Relaxed point defects in Mg2Si (Pnma)

Each is one defect in a periodic cell, named by the atoms that it adds and removes. Nearby atoms may have rearranged, and its site needn't be the most stable one. Unless it was free, the lattice is the bulk crystal's, which may come from another functional.

One Si vacancy (Mg32Si15), relaxed in r2SCAN:
47
Lattice="-6.9928 0 7.9877 6.9928 -8.3988 0 13.9855 -16.7977 15.9753" pbc="T T T"
Mg 6.063 -9.414 3.49
Mg 0.983 -3.159 4.462
Si -1.726 -3.116 4.97
Si 5.41 -7.349 5.072
Mg 3.295 -5.282 5.317
Mg -3.697 -1.017 5.317
Mg 6.609 -9.572 6.607
Mg -0.223 -5.222 6.666
Si 8.744 -11.458 6.996
Si 1.777 -7.349 7
Mg 4.476 -7.349 7.528
Mg -2.566 -3.193 7.514
Mg 9.519 -13.622 8.477
Mg 2.527 -9.475 8.477
Si 5.228 -9.464 8.976
Si -1.795 -5.27 8.978
Mg 7.216 -11.502 9.322
Mg 0.246 -7.349 9.334
Mg 10.676 -15.748 10.627
Mg 3.699 -11.63 10.617
Si 8.729 -13.653 10.999
Si 1.737 -9.444 10.999
Mg 13.006 -17.862 11.494
Mg 6.063 -13.683 11.478
Mg 7.976 -11.539 12.45
Mg 1.1 -7.349 12.594
Si 12.148 -15.748 12.951
Si 5.266 -11.582 12.958
Mg 10.357 -13.507 13.212
Mg 3.364 -9.59 13.212
Mg 6.609 -13.525 14.594
Mg 13.763 -17.875 14.654
Si 15.737 -20.038 14.983
Mg 11.524 -15.748 15.476
Mg 4.427 -11.505 15.502
Mg 16.44 -22.214 16.418
Mg 9.447 -17.68 16.418
Si 12.191 -17.827 16.966
Si 5.228 -13.633 16.963
Mg 14.209 -19.993 17.309
Mg 7.151 -15.748 17.409
Mg 17.709 -24.147 18.6
Mg 10.692 -19.866 18.604
Si 15.711 -22.081 18.984
Si 8.719 -17.813 18.984
Mg 13.006 -22.033 19.481
Mg 7.932 -15.748 20.491
